Relaxed structures: P63/mmc BN(0001) on F-43m SiGe(110)

15 cells of BN(0001) on 4 of SiGe(110), with [11-20] along [1-10]; the film is strained by +4.2% and +2.1% in the plane and +0.4% along its normal. The learned potential PET-MAD placed the film on the substrate, for up to three pairs of terminations. DFT then relaxed up to 6 Å on each side of the interface, with the rest of the substrate held and the rest of the film rigid, and the same atoms of each slab alone.

The strained slab of P63/mmc BN(0001) alone (90 B and 90 N atoms), relaxed in r2SCAN+rVV10:
180
Lattice="-7.8213 0 0 -3.9106 -11.061 0 0 0 30.24" pbc="T T F"
N -10.313 -9.979 6.703
N -7.705 -9.98 6.703
N -5.099 -9.979 6.703
B -9.008 -9.246 6.705
B -6.402 -9.245 6.705
B -3.795 -9.245 6.705
N -9.009 -7.767 6.703
N -6.403 -7.767 6.703
N -3.795 -7.767 6.703
B -7.706 -7.033 6.705
B -5.099 -7.033 6.705
B -2.491 -7.033 6.705
N -7.706 -5.555 6.703
N -5.099 -5.555 6.703
N -2.492 -5.555 6.703
B -9.009 -4.821 6.705
B -6.402 -4.821 6.705
B -3.795 -4.821 6.705
N -6.403 -3.343 6.703
N -3.795 -3.342 6.703
N -1.188 -3.343 6.703
B -7.705 -2.608 6.705
B -5.099 -2.61 6.705
B -2.491 -2.609 6.705
N -7.705 -1.13 6.703
N -5.099 -1.131 6.703
N -2.491 -1.131 6.703
B -6.401 -0.396 6.705
B -3.795 -0.397 6.705
B -1.188 -0.396 6.705
B -10.329 -10 10.09
B -7.722 -10 10.09
B -5.115 -9.999 10.09
N -9.026 -9.266 10.09
N -6.419 -9.265 10.09
N -3.812 -9.266 10.09
B -9.026 -7.787 10.09
B -6.419 -7.787 10.09
B -3.811 -7.788 10.09
N -7.723 -7.053 10.09
N -5.115 -7.053 10.09
N -2.509 -7.053 10.09
B -7.723 -5.575 10.09
B -5.115 -5.575 10.09
B -2.508 -5.575 10.09
N -9.026 -4.841 10.09
N -6.42 -4.841 10.09
N -3.812 -4.841 10.09
B -6.419 -3.363 10.09
B -3.812 -3.363 10.09
B -1.205 -3.363 10.09
N -7.723 -2.629 10.09
N -5.116 -2.629 10.09
N -2.509 -2.628 10.09
B -7.723 -1.151 10.09
B -5.115 -1.151 10.09
B -2.508 -1.15 10.09
N -6.42 -0.417 10.09
N -3.812 -0.417 10.09
N -1.205 -0.416 10.09
N -10.329 -9.988 13.495
N -7.722 -9.988 13.495
N -5.115 -9.988 13.495
B -9.026 -9.254 13.495
B -6.419 -9.254 13.495
B -3.812 -9.254 13.495
N -9.026 -7.776 13.495
N -6.419 -7.776 13.495
N -3.812 -7.776 13.495
B -7.723 -7.042 13.495
B -5.116 -7.042 13.495
B -2.509 -7.042 13.495
N -7.722 -5.563 13.495
N -5.115 -5.563 13.495
N -2.508 -5.563 13.495
B -9.026 -4.829 13.495
B -6.419 -4.829 13.495
B -3.812 -4.829 13.495
N -6.419 -3.351 13.495
N -3.812 -3.351 13.495
N -1.205 -3.351 13.495
B -7.723 -2.617 13.495
B -5.116 -2.617 13.495
B -2.509 -2.617 13.495
N -7.722 -1.139 13.495
N -5.115 -1.139 13.495
N -2.508 -1.139 13.495
B -6.419 -0.405 13.495
B -3.812 -0.405 13.495
B -1.205 -0.405 13.495
B -10.332 -9.991 16.743
B -7.725 -9.991 16.743
B -5.117 -9.991 16.743
N -9.029 -9.257 16.743
N -6.421 -9.257 16.743
N -3.814 -9.257 16.743
B -9.028 -7.779 16.743
B -6.421 -7.779 16.743
B -3.814 -7.779 16.743
N -7.725 -7.045 16.743
N -5.118 -7.045 16.743
N -2.511 -7.045 16.743
B -7.725 -5.567 16.743
B -5.117 -5.567 16.743
B -2.51 -5.567 16.743
N -9.029 -4.832 16.743
N -6.421 -4.832 16.743
N -3.814 -4.832 16.743
B -6.421 -3.354 16.743
B -3.814 -3.354 16.743
B -1.207 -3.354 16.743
N -7.725 -2.62 16.743
N -5.118 -2.62 16.743
N -2.511 -2.62 16.743
B -7.725 -1.142 16.743
B -5.117 -1.142 16.743
B -2.51 -1.142 16.743
N -6.421 -0.408 16.743
N -3.814 -0.408 16.743
N -1.207 -0.408 16.743
N -10.326 -9.987 20.15
N -7.719 -9.987 20.15
N -5.112 -9.987 20.15
B -9.022 -9.253 20.15
B -6.415 -9.253 20.15
B -3.808 -9.253 20.15
N -9.023 -7.774 20.15
N -6.415 -7.774 20.15
N -3.808 -7.774 20.15
B -7.719 -7.04 20.15
B -5.111 -7.04 20.15
B -2.504 -7.04 20.15
N -7.719 -5.562 20.15
N -5.112 -5.562 20.15
N -2.505 -5.562 20.15
B -9.022 -4.828 20.15
B -6.415 -4.828 20.15
B -3.808 -4.828 20.15
N -6.415 -3.35 20.15
N -3.808 -3.35 20.15
N -1.201 -3.35 20.15
B -7.719 -2.616 20.15
B -5.112 -2.616 20.15
B -2.504 -2.616 20.15
N -7.719 -1.138 20.15
N -5.112 -1.138 20.15
N -2.505 -1.138 20.15
B -6.415 -0.404 20.15
B -3.808 -0.404 20.15
B -1.201 -0.404 20.15
B -10.319 -9.997 23.535
B -7.711 -9.997 23.535
B -5.104 -9.997 23.535
N -9.016 -9.262 23.537
N -6.409 -9.262 23.537
N -3.801 -9.262 23.537
B -9.015 -7.785 23.535
B -6.408 -7.785 23.535
B -3.801 -7.785 23.535
N -7.712 -7.05 23.537
N -5.105 -7.05 23.537
N -2.498 -7.05 23.537
B -7.711 -5.573 23.535
B -5.104 -5.573 23.535
B -2.497 -5.573 23.535
N -9.016 -4.838 23.537
N -6.409 -4.838 23.537
N -3.801 -4.838 23.537
B -6.408 -3.36 23.535
B -3.801 -3.36 23.535
B -1.194 -3.36 23.535
N -7.712 -2.626 23.537
N -5.105 -2.626 23.537
N -2.498 -2.626 23.537
B -7.711 -1.148 23.535
B -5.104 -1.148 23.535
B -2.497 -1.148 23.535
N -6.409 -0.414 23.537
N -3.801 -0.414 23.537
N -1.194 -0.414 23.537
